Relaxed structures from a DFT study of Cu at the (11-24)[1-100] symmetric tilt grain boundary in hcp Ru

They can include metastable forms and reference structures, such as a clean host or a free molecule. Learned potentials proposed many of the starting structures, and made any amorphous part.

A periodic cell (1 Cu and 119 Ru atoms), relaxed in r2SCAN with the first 20 atoms held:
120
Lattice="4.6836 -6.8859 0 4.6836 6.8859 0 0 0 25.7668" pbc="T T T"
Ru 4.286 -2.728 0
Ru 2.739 0.715 0
Ru 7.423 0.715 0
Ru 4.286 4.158 0
Ru 5.076 -5.179 1.162
Ru 1.949 -1.736 1.162
Ru 6.634 -1.736 1.162
Ru 5.076 1.707 1.162
Ru 4.274 -0.718 1.78
Ru 2.751 2.725 1.78
Ru 7.434 2.725 1.78
Ru 4.275 6.168 1.78
Ru 4.274 -0.718 23.987
Ru 2.751 2.725 23.987
Ru 7.434 2.725 23.987
Ru 4.275 6.168 23.987
Ru 5.076 -5.179 24.605
Ru 1.949 -1.736 24.605
Ru 6.634 -1.736 24.605
Ru 5.076 1.707 24.605
Ru 5.043 -3.054 2.617
Ru 1.981 0.388 2.62
Ru 6.664 0.389 2.616
Ru 5.043 3.831 2.619
Ru 4.255 -5.437 3.56
Ru 2.77 -1.993 3.559
Ru 7.453 -1.996 3.561
Ru 4.255 1.449 3.561
Ru 5.072 -0.931 4.337
Ru 1.952 2.511 4.338
Ru 6.635 2.514 4.336
Ru 5.071 5.956 4.335
Ru 4.298 -3.317 5.189
Ru 2.725 0.127 5.192
Ru 7.408 0.127 5.189
Ru 4.299 3.569 5.19
Ru 5.078 -5.69 6.01
Ru 1.946 -2.249 6.013
Ru 6.629 -2.245 6.01
Ru 5.077 1.191 6.016
Ru 4.288 -1.198 6.878
Ru 2.732 2.244 6.878
Ru 7.42 2.245 6.875
Ru 4.289 5.686 6.877
Ru 5.063 -3.571 7.697
Ru 1.956 -0.13 7.697
Ru 6.639 -0.13 7.691
Ru 5.067 3.311 7.695
Ru 4.296 -5.955 8.547
Ru 7.415 -2.512 8.548
Ru 2.729 -2.51 8.554
Ru 4.291 0.932 8.55
Ru 5.111 -1.447 9.331
Ru 1.909 2.011 9.338
Ru 6.603 1.997 9.327
Ru 5.109 5.434 9.325
Ru 7.388 -0.383 10.237
Ru 4.313 -3.839 10.277
Ru 2.692 -0.386 10.266
Ru 4.323 3.044 10.272
Ru 5.082 -6.175 11.109
Ru 1.923 -2.72 11.122
Ru 6.618 -2.747 11.096
Ru 5.09 0.708 11.075
Ru 4.277 -1.717 11.729
Ru 2.735 1.727 11.726
Ru 7.408 1.723 11.73
Ru 4.282 5.181 11.731
Ru 5.097 -4.165 12.884
Ru 1.929 -0.71 12.885
Cu 6.631 -0.697 12.884
Ru 5.077 2.708 12.884
Ru 4.278 -1.714 14.037
Ru 2.739 1.728 14.04
Ru 7.41 1.723 14.037
Ru 4.285 5.183 14.037
Ru 1.927 -2.719 14.645
Ru 5.083 -6.174 14.659
Ru 6.622 -2.746 14.672
Ru 5.091 0.709 14.694
Ru 4.315 -3.837 15.49
Ru 2.694 -0.385 15.503
Ru 7.391 -0.382 15.531
Ru 4.324 3.046 15.495
Ru 5.113 -1.446 16.437
Ru 1.912 2.013 16.427
Ru 6.605 1.998 16.439
Ru 5.11 5.436 16.443
Ru 4.298 -5.954 17.221
Ru 2.731 -2.51 17.213
Ru 7.417 -2.512 17.219
Ru 4.293 0.932 17.218
Ru 5.063 -3.57 18.069
Ru 1.959 -0.129 18.07
Ru 6.642 -0.129 18.075
Ru 5.067 3.313 18.07
Ru 4.29 -1.198 18.889
Ru 2.733 2.244 18.889
Ru 7.42 2.245 18.892
Ru 4.29 5.686 18.891
Ru 5.08 -5.689 19.757
Ru 1.948 -2.248 19.754
Ru 6.631 -2.244 19.757
Ru 5.078 1.192 19.752
Ru 4.301 -3.318 20.579
Ru 2.725 0.127 20.576
Ru 7.408 0.127 20.578
Ru 4.302 3.569 20.579
Ru 5.074 -0.931 21.43
Ru 1.953 2.512 21.429
Ru 6.637 2.514 21.431
Ru 5.073 5.956 21.432
Ru 4.255 -5.438 22.206
Ru 2.771 -1.994 22.208
Ru 7.454 -1.996 22.207
Ru 4.256 1.448 22.206
Ru 5.045 -3.054 23.149
Ru 1.982 0.388 23.147
Ru 5.045 3.831 23.148
Ru 6.665 0.389 23.151

A periodic cell (1 Cu and 119 Ru atoms), relaxed in r2SCAN with the first 20 atoms held:
120
Lattice="4.6836 -6.8859 0 4.6836 6.8859 0 0 0 25.7668" pbc="T T T"
Ru 4.286 -2.728 0
Ru 2.739 0.715 0
Ru 7.423 0.715 0
Ru 4.286 4.158 0
Ru 5.076 -5.179 1.162
Ru 1.949 -1.736 1.162
Ru 6.634 -1.736 1.162
Ru 5.076 1.707 1.162
Ru 4.274 -0.718 1.78
Ru 2.751 2.725 1.78
Ru 7.434 2.725 1.78
Ru 4.275 6.168 1.78
Ru 4.274 -0.718 23.987
Ru 2.751 2.725 23.987
Ru 7.434 2.725 23.987
Ru 4.275 6.168 23.987
Ru 5.076 -5.179 24.605
Ru 1.949 -1.736 24.605
Ru 6.634 -1.736 24.605
Ru 5.076 1.707 24.605
Ru 5.045 -3.052 2.618
Ru 1.981 0.391 2.621
Ru 6.665 0.385 2.623
Ru 5.044 3.83 2.625
Ru 4.258 -5.436 3.562
Ru 2.771 -1.989 3.56
Ru 7.453 -1.986 3.562
Ru 4.253 1.455 3.561
Ru 5.075 -0.926 4.334
Ru 1.956 2.514 4.344
Ru 6.636 2.516 4.34
Ru 5.073 5.958 4.335
Ru 4.297 -3.309 5.191
Ru 2.722 0.122 5.189
Ru 7.412 0.131 5.189
Ru 4.301 3.577 5.195
Ru 5.081 -5.668 6.027
Ru 1.943 -2.25 6.018
Ru 6.63 -2.243 6.015
Ru 5.079 1.195 6.024
Ru 4.289 -1.17 6.853
Ru 2.738 2.253 6.872
Ru 7.428 2.251 6.873
Ru 4.293 5.702 6.878
Ru 5.068 -3.577 7.683
Ru 1.967 -0.125 7.704
Ru 6.635 -0.109 7.679
Ru 5.064 3.336 7.714
Ru 7.416 -2.514 8.544
Ru 4.299 0.954 8.527
Ru 4.289 -5.953 8.556
Ru 2.737 -2.512 8.56
Cu 5.114 -1.432 9.288
Ru 1.91 2.002 9.321
Ru 6.594 1.988 9.319
Ru 5.118 5.449 9.334
Ru 4.332 -3.815 10.284
Ru 2.704 -0.375 10.277
Ru 7.403 -0.384 10.276
Ru 4.338 3.061 10.268
Ru 5.093 -6.171 11.095
Ru 1.941 -2.713 11.114
Ru 6.618 -2.735 11.093
Ru 5.104 0.719 11.122
Ru 4.349 -1.67 11.685
Ru 2.738 1.766 11.721
Ru 7.424 1.758 11.714
Ru 4.29 5.175 11.726
Ru 5.08 -4.169 12.905
Ru 1.939 -0.711 12.904
Ru 6.641 -0.716 12.891
Ru 5.086 2.715 12.868
Ru 4.268 -1.738 14.011
Ru 2.732 1.722 14.043
Ru 7.42 1.722 14.041
Ru 4.286 5.167 14.049
Ru 5.09 -6.184 14.663
Ru 1.932 -2.739 14.652
Ru 6.615 -2.735 14.658
Ru 5.086 0.698 14.654
Ru 4.321 -3.843 15.499
Ru 2.704 -0.406 15.497
Ru 7.381 -0.402 15.501
Ru 4.319 3.04 15.495
Ru 5.106 -1.456 16.426
Ru 1.911 1.984 16.441
Ru 6.595 1.984 16.437
Ru 5.11 5.428 16.442
Ru 4.293 -5.965 17.218
Ru 2.727 -2.522 17.216
Ru 7.411 -2.521 17.217
Ru 4.292 0.92 17.214
Ru 5.065 -3.577 18.069
Ru 1.957 -0.135 18.071
Ru 6.638 -0.134 18.07
Ru 5.063 3.309 18.07
Ru 4.288 -1.206 18.885
Ru 2.735 2.238 18.889
Ru 7.417 2.237 18.888
Ru 4.287 5.681 18.89
Ru 5.077 -5.694 19.757
Ru 1.946 -2.253 19.756
Ru 6.63 -2.252 19.756
Ru 5.077 1.191 19.756
Ru 4.3 -3.324 20.576
Ru 2.724 0.119 20.575
Ru 7.407 0.12 20.576
Ru 4.3 3.562 20.576
Ru 5.072 -0.936 21.428
Ru 1.953 2.507 21.429
Ru 6.636 2.508 21.429
Ru 5.072 5.95 21.43
Ru 4.255 -5.443 22.206
Ru 2.77 -1.999 22.207
Ru 7.453 -2 22.207
Ru 4.255 1.443 22.206
Ru 5.045 -3.055 23.149
Ru 1.981 0.388 23.15
Ru 6.664 0.388 23.149
Ru 5.044 3.831 23.15

A periodic cell (1 Cu and 119 Ru atoms), relaxed in r2SCAN with the first 20 atoms held:
120
Lattice="4.6836 -6.8859 0 4.6836 6.8859 0 0 0 25.7668" pbc="T T T"
Ru 4.286 -2.728 0
Ru 2.739 0.715 0
Ru 7.423 0.715 0
Ru 4.286 4.158 0
Ru 5.076 -5.179 1.162
Ru 1.949 -1.736 1.162
Ru 6.634 -1.736 1.162
Ru 5.076 1.707 1.162
Ru 4.274 -0.718 1.78
Ru 2.751 2.725 1.78
Ru 7.434 2.725 1.78
Ru 4.275 6.168 1.78
Ru 4.274 -0.718 23.987
Ru 2.751 2.725 23.987
Ru 7.434 2.725 23.987
Ru 4.275 6.168 23.987
Ru 5.076 -5.179 24.605
Ru 1.949 -1.736 24.605
Ru 6.634 -1.736 24.605
Ru 5.076 1.707 24.605
Ru 5.043 -3.053 2.619
Ru 1.982 0.39 2.619
Ru 6.665 0.391 2.617
Ru 5.043 3.834 2.62
Ru 4.255 -5.434 3.558
Ru 2.77 -1.995 3.563
Ru 7.454 -1.99 3.561
Ru 4.257 1.448 3.563
Ru 5.074 -0.929 4.336
Ru 1.954 2.514 4.339
Ru 6.635 2.515 4.338
Ru 5.073 5.958 4.337
Ru 4.3 -3.315 5.195
Ru 2.727 0.128 5.193
Ru 7.41 0.123 5.198
Ru 4.299 3.566 5.2
Ru 5.08 -5.685 6.014
Ru 1.95 -2.242 6.016
Ru 6.629 -2.245 6.015
Ru 5.079 1.2 6.016
Ru 4.29 -1.196 6.882
Ru 2.736 2.249 6.874
Ru 7.422 2.25 6.875
Ru 4.289 5.693 6.877
Ru 5.065 -3.571 7.696
Ru 1.958 -0.123 7.701
Ru 6.646 -0.12 7.701
Ru 5.069 3.319 7.691
Ru 4.293 -5.96 8.563
Ru 2.736 -2.502 8.571
Ru 7.417 -2.517 8.562
Ru 4.294 0.928 8.566
Ru 5.116 -1.445 9.329
Ru 1.926 2.006 9.331
Ru 6.595 2.01 9.331
Ru 5.112 5.437 9.333
Ru 2.707 -0.401 10.245
Ru 4.313 3.076 10.235
Ru 4.339 -3.831 10.282
Ru 7.389 -0.352 10.281
Ru 5.068 -6.186 11.105
Ru 1.923 -2.719 11.124
Ru 6.619 -2.702 11.082
Ru 5.093 0.715 11.11
Ru 4.29 -1.699 11.717
Cu 2.715 1.738 11.678
Ru 7.412 1.763 11.731
Ru 4.275 5.165 11.717
Ru 5.116 -4.171 12.896
Ru 1.948 -0.683 12.905
Ru 6.632 -0.718 12.889
Ru 5.041 2.73 12.897
Ru 4.281 -1.713 14.04
Ru 2.715 1.734 14.03
Ru 7.418 1.738 14.042
Ru 4.293 5.17 14.042
Ru 5.09 -6.174 14.647
Ru 1.929 -2.73 14.649
Ru 5.09 0.713 14.643
Ru 6.619 -2.734 14.651
Ru 4.32 -3.833 15.502
Ru 2.696 -0.388 15.496
Ru 7.383 -0.394 15.495
Ru 4.319 3.04 15.494
Ru 5.11 -1.453 16.435
Ru 1.919 1.986 16.417
Ru 6.596 1.991 16.439
Ru 5.108 5.433 16.439
Ru 4.292 -5.962 17.214
Ru 2.729 -2.518 17.214
Ru 7.414 -2.517 17.214
Ru 4.298 0.925 17.212
Ru 5.069 -3.578 18.058
Ru 1.958 -0.131 18.065
Ru 6.641 -0.131 18.067
Ru 5.064 3.313 18.065
Ru 4.289 -1.199 18.888
Ru 2.734 2.241 18.882
Ru 7.419 2.242 18.888
Ru 4.288 5.686 18.888
Ru 5.08 -5.691 19.754
Ru 1.947 -2.249 19.755
Ru 6.631 -2.249 19.754
Ru 5.078 1.194 19.756
Ru 4.302 -3.321 20.573
Ru 2.724 0.122 20.574
Ru 7.407 0.124 20.576
Ru 4.3 3.565 20.574
Ru 5.072 -0.934 21.427
Ru 1.953 2.51 21.426
Ru 6.637 2.509 21.426
Ru 5.073 5.951 21.427
Ru 4.256 -5.441 22.204
Ru 2.77 -1.998 22.206
Ru 7.453 -1.998 22.205
Ru 4.255 1.445 22.206
Ru 5.045 -3.055 23.148
Ru 1.981 0.389 23.148
Ru 6.665 0.388 23.148
Ru 5.045 3.831 23.148

A periodic cell (1 Cu and 119 Ru atoms), relaxed in r2SCAN with the first 20 atoms held:
120
Lattice="4.6836 -6.8859 0 4.6836 6.8859 0 0 0 25.7668" pbc="T T T"
Ru 4.286 -2.728 0
Ru 2.739 0.715 0
Ru 7.423 0.715 0
Ru 4.286 4.158 0
Ru 5.076 -5.179 1.162
Ru 1.949 -1.736 1.162
Ru 6.634 -1.736 1.162
Ru 5.076 1.707 1.162
Ru 4.274 -0.718 1.78
Ru 2.751 2.725 1.78
Ru 7.434 2.725 1.78
Ru 4.275 6.168 1.78
Ru 4.274 -0.718 23.987
Ru 2.751 2.725 23.987
Ru 7.434 2.725 23.987
Ru 4.275 6.168 23.987
Ru 5.076 -5.179 24.605
Ru 1.949 -1.736 24.605
Ru 6.634 -1.736 24.605
Ru 5.076 1.707 24.605
Ru 5.045 -3.053 2.619
Ru 1.983 0.39 2.618
Ru 6.666 0.392 2.614
Ru 5.044 3.834 2.617
Ru 4.257 -5.432 3.556
Ru 2.773 -1.992 3.557
Ru 7.456 -1.995 3.559
Ru 4.258 1.451 3.556
Ru 5.076 -0.935 4.342
Ru 1.954 2.511 4.337
Ru 6.64 2.509 4.343
Ru 5.076 5.957 4.334
Ru 4.304 -3.317 5.192
Ru 2.728 0.128 5.191
Ru 7.415 0.127 5.187
Ru 4.305 3.57 5.189
Ru 5.081 -5.695 6.013
Ru 1.951 -2.246 6.005
Ru 6.636 -2.246 6.011
Ru 5.083 1.196 6.009
Ru 4.292 -1.191 6.873
Ru 2.741 2.25 6.869
Ru 7.423 2.247 6.876
Ru 4.301 5.691 6.866
Ru 5.074 -3.565 7.7
Ru 1.963 -0.117 7.707
Ru 6.648 -0.128 7.696
Ru 5.077 3.313 7.702
Ru 2.736 -2.513 8.544
Ru 7.416 -2.494 8.52
Ru 4.302 0.942 8.543
Ru 4.3 -5.956 8.552
Ru 5.121 -1.438 9.304
Ru 1.925 1.998 9.329
Ru 6.614 2.003 9.332
Ru 5.113 5.431 9.318
Ru 7.382 -0.396 10.228
Ru 4.328 -3.827 10.27
Ru 2.709 -0.399 10.253
Ru 4.329 3.048 10.275
Ru 5.106 -6.157 11.109
Cu 6.633 -2.784 11.102
Ru 1.934 -2.739 11.101
Ru 5.108 0.706 11.111
Ru 4.306 -1.701 11.722
Ru 2.752 1.697 11.715
Ru 7.434 1.714 11.721
Ru 4.281 5.21 11.719
Ru 1.946 -0.74 12.845
Ru 5.084 -4.148 12.924
Ru 6.629 -0.74 12.888
Ru 5.085 2.721 12.891
Ru 4.289 -1.72 14.045
Ru 2.716 1.742 14.036
Ru 7.415 1.725 14.04
Ru 4.266 5.162 14.043
Ru 5.085 -6.184 14.668
Ru 1.932 -2.738 14.66
Ru 6.613 -2.735 14.698
Ru 5.086 0.707 14.665
Ru 4.309 -3.844 15.51
Ru 2.695 -0.394 15.486
Ru 7.374 -0.398 15.503
Ru 4.316 3.043 15.502
Ru 5.104 -1.449 16.448
Ru 1.909 1.991 16.442
Ru 6.59 1.991 16.441
Ru 5.107 5.432 16.437
Ru 4.29 -5.964 17.22
Ru 2.722 -2.516 17.218
Ru 7.411 -2.516 17.227
Ru 4.286 0.925 17.217
Ru 5.061 -3.574 18.075
Ru 1.955 -0.129 18.073
Ru 6.638 -0.129 18.076
Ru 5.061 3.312 18.073
Ru 4.283 -1.202 18.893
Ru 2.732 2.242 18.892
Ru 7.416 2.241 18.89
Ru 4.286 5.684 18.892
Ru 5.075 -5.693 19.758
Ru 1.944 -2.25 19.759
Ru 6.627 -2.25 19.761
Ru 5.074 1.194 19.758
Ru 4.298 -3.321 20.579
Ru 2.721 0.122 20.578
Ru 7.405 0.123 20.579
Ru 4.298 3.565 20.578
Ru 5.07 -0.933 21.432
Ru 1.952 2.51 21.432
Ru 6.635 2.51 21.431
Ru 5.07 5.953 21.431
Ru 4.254 -5.441 22.208
Ru 2.768 -1.998 22.208
Ru 7.453 -1.998 22.209
Ru 4.254 1.444 22.207
Ru 5.044 -3.055 23.15
Ru 1.981 0.388 23.15
Ru 6.664 0.388 23.151
Ru 5.044 3.831 23.151

A periodic cell (1 Cu and 120 Ru atoms), relaxed in r2SCAN with the first 20 atoms held:
121
Lattice="4.6836 -6.8859 0 4.6836 6.8859 0 0 0 25.7668" pbc="T T T"
Ru 4.286 -2.728 0
Ru 2.739 0.715 0
Ru 7.423 0.715 0
Ru 4.286 4.158 0
Ru 5.076 -5.179 1.162
Ru 1.949 -1.736 1.162
Ru 6.634 -1.736 1.162
Ru 5.076 1.707 1.162
Ru 4.274 -0.718 1.78
Ru 2.751 2.725 1.78
Ru 7.434 2.725 1.78
Ru 4.275 6.168 1.78
Ru 4.274 -0.718 23.987
Ru 2.751 2.725 23.987
Ru 7.434 2.725 23.987
Ru 4.275 6.168 23.987
Ru 5.076 -5.179 24.605
Ru 1.949 -1.736 24.605
Ru 6.634 -1.736 24.605
Ru 5.076 1.707 24.605
Ru 5.043 -3.055 2.605
Ru 1.981 0.387 2.607
Ru 6.665 0.387 2.607
Ru 5.044 3.83 2.607
Ru 4.254 -5.441 3.545
Ru 2.77 -1.997 3.546
Ru 7.454 -1.998 3.546
Ru 4.253 1.445 3.544
Ru 5.073 -0.933 4.316
Ru 1.951 2.509 4.318
Ru 6.635 2.513 4.316
Ru 5.072 5.952 4.321
Ru 4.299 -3.322 5.163
Ru 2.723 0.123 5.167
Ru 7.409 0.121 5.167
Ru 4.299 3.567 5.168
Ru 5.08 -5.697 5.986
Ru 1.946 -2.251 5.987
Ru 6.628 -2.249 5.985
Ru 5.081 1.19 5.978
Ru 4.289 -1.204 6.838
Ru 2.73 2.248 6.838
Ru 7.426 2.24 6.836
Ru 4.287 5.68 6.852
Ru 5.062 -3.583 7.655
Ru 1.957 -0.131 7.672
Ru 6.638 -0.131 7.659
Ru 5.068 3.313 7.659
Ru 4.293 -5.975 8.505
Ru 2.735 -2.498 8.517
Ru 7.409 -2.522 8.521
Ru 4.284 0.919 8.463
Ru 5.095 -1.458 9.286
Ru 1.899 1.983 9.28
Ru 6.64 2.018 9.262
Ru 5.11 5.422 9.306
Ru 4.312 -3.866 10.224
Ru 7.399 -0.386 10.229
Ru 4.315 3.043 10.217
Ru 2.7 -0.392 10.252
Ru 5.145 0.701 10.835
Ru 5.071 -6.203 11.06
Ru 1.921 -2.744 11.093
Ru 6.593 -2.711 11.066
Ru 4.283 -1.804 11.686
Ru 7.4 1.725 11.71
Ru 2.637 1.821 11.681
Ru 4.266 5.148 11.707
Ru 5.055 -4.181 12.884
Ru 1.864 -0.748 12.884
Ru 6.63 -0.736 12.884
Cu 4.136 0.337 12.883
Ru 5.08 2.73 12.884
Ru 4.285 -1.803 14.081
Ru 7.402 1.725 14.056
Ru 2.64 1.821 14.086
Ru 4.267 5.148 14.06
Ru 5.071 -6.203 14.708
Ru 1.923 -2.743 14.674
Ru 6.596 -2.71 14.701
Ru 5.144 0.702 14.933
Ru 4.312 -3.865 15.544
Ru 2.702 -0.392 15.516
Ru 7.401 -0.385 15.538
Ru 4.315 3.044 15.551
Ru 5.095 -1.457 16.482
Ru 1.899 1.984 16.486
Ru 6.641 2.019 16.503
Ru 5.11 5.424 16.462
Ru 2.736 -2.498 17.25
Ru 7.409 -2.522 17.246
Ru 4.294 -5.975 17.263
Ru 4.284 0.919 17.305
Ru 5.061 -3.582 18.11
Ru 1.959 -0.13 18.096
Ru 6.641 -0.131 18.108
Ru 5.068 3.314 18.106
Ru 4.289 -1.205 18.929
Ru 2.729 2.248 18.929
Ru 7.426 2.24 18.931
Ru 4.288 5.679 18.915
Ru 5.081 -5.696 19.781
Ru 1.948 -2.25 19.78
Ru 6.63 -2.248 19.782
Ru 5.081 1.191 19.788
Ru 4.302 -3.323 20.605
Ru 2.722 0.123 20.6
Ru 7.408 0.121 20.6
Ru 4.301 3.566 20.6
Ru 1.952 2.509 21.449
Ru 5.073 5.952 21.446
Ru 5.073 -0.933 21.451
Ru 6.636 2.513 21.451
Ru 4.255 -5.443 22.221
Ru 2.771 -1.997 22.221
Ru 7.454 -1.999 22.222
Ru 4.253 1.444 22.222
Ru 5.044 -3.055 23.161
Ru 1.981 0.387 23.16
Ru 6.665 0.387 23.16
Ru 5.045 3.83 23.159

A periodic cell (1 Cu and 119 Ru atoms), relaxed in r2SCAN with the first 20 atoms held:
120
Lattice="4.6836 -6.8859 0 4.6836 6.8859 0 0 0 25.7668" pbc="T T T"
Ru 4.286 -2.728 0
Ru 2.739 0.715 0
Ru 7.423 0.715 0
Ru 4.286 4.158 0
Ru 5.076 -5.179 1.162
Ru 1.949 -1.736 1.162
Ru 6.634 -1.736 1.162
Ru 5.076 1.707 1.162
Ru 4.274 -0.718 1.78
Ru 2.751 2.725 1.78
Ru 7.434 2.725 1.78
Ru 4.275 6.168 1.78
Ru 4.274 -0.718 23.987
Ru 2.751 2.725 23.987
Ru 7.434 2.725 23.987
Ru 4.275 6.168 23.987
Ru 5.076 -5.179 24.605
Ru 1.949 -1.736 24.605
Ru 6.634 -1.736 24.605
Ru 5.076 1.707 24.605
Ru 5.044 -3.053 2.615
Ru 1.981 0.39 2.615
Ru 6.667 0.389 2.618
Ru 5.043 3.833 2.614
Ru 4.259 -5.442 3.566
Ru 2.769 -1.999 3.564
Ru 7.455 -1.997 3.562
Ru 4.255 1.445 3.561
Ru 5.074 -0.935 4.337
Ru 1.956 2.508 4.341
Ru 6.637 2.507 4.338
Ru 5.073 5.951 4.339
Ru 4.301 -3.323 5.193
Ru 2.727 0.119 5.188
Ru 7.409 0.118 5.191
Ru 4.303 3.563 5.197
Ru 5.082 -5.695 6.014
Ru 6.632 -2.25 6.013
Ru 1.948 -2.248 6.012
Ru 5.077 1.193 6.009
Ru 4.288 -1.206 6.878
Ru 7.424 2.238 6.88
Ru 2.741 2.253 6.891
Ru 4.294 5.683 6.881
Ru 5.069 -3.578 7.692
Ru 1.967 -0.129 7.696
Ru 6.64 -0.115 7.68
Ru 5.07 3.308 7.696
Ru 4.294 -5.958 8.533
Ru 2.738 -2.509 8.567
Ru 7.419 -2.516 8.562
Ru 4.302 0.918 8.554
Ru 5.105 -1.462 9.329
Ru 1.91 1.986 9.329
Ru 6.603 1.992 9.316
Ru 5.129 5.416 9.335
Cu 7.387 -0.393 10.194
Ru 4.33 -3.847 10.268
Ru 2.696 -0.406 10.271
Ru 4.333 3.03 10.258
Ru 5.103 -6.18 11.11
Ru 1.931 -2.742 11.137
Ru 5.083 0.685 11.127
Ru 6.646 -2.724 11.173
Ru 4.286 -1.727 11.72
Ru 2.742 1.713 11.71
Ru 7.43 1.68 11.697
Ru 4.232 5.154 11.701
Ru 5.079 -4.154 12.882
Ru 1.935 -0.715 12.887
Ru 6.627 -0.717 12.883
Ru 5.075 2.745 12.876
Ru 4.281 -1.703 14.047
Ru 2.72 1.747 14.04
Ru 7.397 1.748 14.017
Ru 4.285 5.195 14.034
Ru 5.083 -6.166 14.653
Ru 1.926 -2.72 14.655
Ru 6.608 -2.719 14.664
Ru 5.079 0.727 14.653
Ru 4.308 -3.834 15.492
Ru 2.693 -0.381 15.498
Ru 7.382 -0.379 15.501
Ru 4.315 3.062 15.495
Ru 5.101 -1.444 16.441
Ru 1.904 2.003 16.439
Ru 6.592 1.998 16.431
Ru 5.102 5.443 16.438
Ru 4.288 -5.952 17.213
Ru 2.724 -2.509 17.216
Ru 7.407 -2.509 17.215
Ru 4.288 0.935 17.213
Ru 5.057 -3.564 18.066
Ru 1.954 -0.123 18.068
Ru 6.637 -0.123 18.066
Ru 5.061 3.321 18.066
Ru 4.283 -1.193 18.89
Ru 2.73 2.25 18.889
Ru 7.413 2.25 18.888
Ru 4.283 5.692 18.888
Ru 5.074 -5.685 19.756
Ru 1.943 -2.243 19.756
Ru 6.627 -2.243 19.756
Ru 5.074 1.2 19.755
Ru 4.298 -3.315 20.576
Ru 2.72 0.128 20.575
Ru 7.404 0.128 20.574
Ru 4.298 3.571 20.575
Ru 5.07 -0.93 21.428
Ru 1.95 2.514 21.428
Ru 6.634 2.513 21.428
Ru 5.07 5.956 21.428
Ru 4.253 -5.437 22.206
Ru 2.768 -1.994 22.206
Ru 7.452 -1.994 22.206
Ru 4.254 1.448 22.206
Ru 5.044 -3.053 23.148
Ru 1.98 0.39 23.149
Ru 6.664 0.39 23.149
Ru 5.043 3.832 23.148

A slab (1 Cu and 119 Ru atoms, net moment 6.3 μB), relaxed in r2SCAN with the first 20 atoms held:
120
Lattice="4.6836 -6.8859 0 4.6836 6.8859 0 0 0 37.31" pbc="T T F"
Ru 4.282 -0.715 16.455
Ru 2.748 2.728 16.455
Ru 7.431 2.728 16.455
Ru 4.282 6.171 16.455
Ru 5.079 -5.176 17.073
Ru 1.951 -1.733 17.073
Ru 6.635 -1.733 17.073
Ru 5.079 1.71 17.073
Ru 4.288 -2.728 18.237
Ru 2.741 0.715 18.237
Ru 7.425 0.715 18.237
Ru 4.289 4.158 18.237
Ru 5.077 -5.18 19.399
Ru 1.953 -1.737 19.399
Ru 6.638 -1.737 19.399
Ru 5.076 1.706 19.399
Ru 4.279 -0.718 20.015
Ru 2.751 2.725 20.015
Ru 7.434 2.725 20.015
Ru 4.279 6.168 20.015
Ru 4.287 -1.722 6.493
Ru 2.744 1.72 6.493
Ru 7.427 1.72 6.493
Ru 4.287 5.164 6.493
Ru 5.059 -6.206 7.266
Ru 1.97 -2.763 7.266
Ru 6.654 -2.763 7.266
Ru 5.059 0.68 7.266
Ru 4.314 -3.807 7.983
Ru 2.715 -0.365 7.982
Ru 7.399 -0.365 7.982
Ru 4.314 3.079 7.983
Ru 5.087 -1.439 8.863
Ru 1.944 2.005 8.863
Ru 6.628 2.005 8.863
Ru 5.087 5.447 8.863
Ru 4.294 -5.95 9.701
Ru 2.736 -2.507 9.701
Ru 7.42 -2.507 9.701
Ru 4.294 0.936 9.701
Ru 5.073 -3.574 10.542
Ru 1.957 -0.13 10.541
Ru 6.641 -0.13 10.541
Ru 5.073 3.312 10.542
Ru 4.295 -1.191 11.364
Ru 2.735 2.251 11.365
Ru 7.418 2.251 11.365
Ru 4.295 5.694 11.364
Ru 5.087 -5.691 12.215
Ru 1.944 -2.248 12.215
Ru 6.628 -2.248 12.215
Ru 5.086 1.194 12.215
Ru 4.302 -3.311 13.053
Ru 2.728 0.132 13.053
Ru 7.412 0.132 13.053
Ru 4.301 3.574 13.053
Ru 5.075 -0.923 13.898
Ru 1.955 2.521 13.898
Ru 6.639 2.52 13.898
Ru 5.075 5.963 13.898
Ru 4.259 -5.429 14.676
Ru 2.771 -1.986 14.677
Ru 7.455 -1.987 14.677
Ru 4.259 1.457 14.677
Ru 5.048 -3.056 15.612
Ru 1.982 0.387 15.612
Ru 6.666 0.386 15.612
Ru 5.048 3.83 15.612
Ru 5.047 -3.055 20.857
Ru 1.984 0.385 20.859
Ru 6.666 0.388 20.855
Ru 5.046 3.831 20.856
Ru 4.259 -5.436 21.796
Ru 2.773 -1.99 21.793
Ru 7.454 -1.993 21.796
Ru 4.261 1.451 21.797
Ru 5.075 -0.931 22.578
Ru 1.956 2.512 22.578
Ru 6.639 2.515 22.575
Ru 5.076 5.956 22.574
Ru 4.303 -3.316 23.424
Ru 2.727 0.129 23.426
Ru 7.409 0.129 23.426
Ru 4.304 3.572 23.422
Ru 5.085 -5.683 24.244
Ru 1.947 -2.244 24.246
Ru 6.629 -2.238 24.245
Ru 5.086 1.199 24.248
Ru 4.299 -1.197 25.114
Ru 2.735 2.249 25.111
Ru 7.418 2.247 25.108
Ru 4.294 5.688 25.106
Ru 5.077 -3.586 25.942
Ru 1.954 -0.131 25.934
Ru 6.635 -0.136 25.939
Ru 5.079 3.303 25.934
Ru 4.3 -5.961 26.768
Ru 2.728 -2.508 26.769
Ru 7.413 -2.509 26.778
Ru 4.299 0.928 26.762
Ru 5.085 -1.441 27.611
Ru 1.953 2.013 27.616
Ru 6.633 1.996 27.614
Ru 5.086 5.44 27.595
Ru 4.285 -3.837 28.439
Ru 2.742 -0.376 28.45
Ru 4.287 3.057 28.445
Ru 7.421 -0.357 28.452
Ru 5.057 -6.191 29.31
Ru 6.666 -2.76 29.316
Ru 1.965 -2.737 29.323
Ru 5.061 0.705 29.295
Ru 4.283 -1.744 30.04
Ru 7.393 1.783 30.049
Ru 4.34 5.176 30.008
Ru 2.727 1.747 30.064
Ru 5.091 -4.111 30.797
Cu 6.595 -0.677 30.816
Ru 1.954 -0.648 30.817
Ru 5.09 2.771 30.808
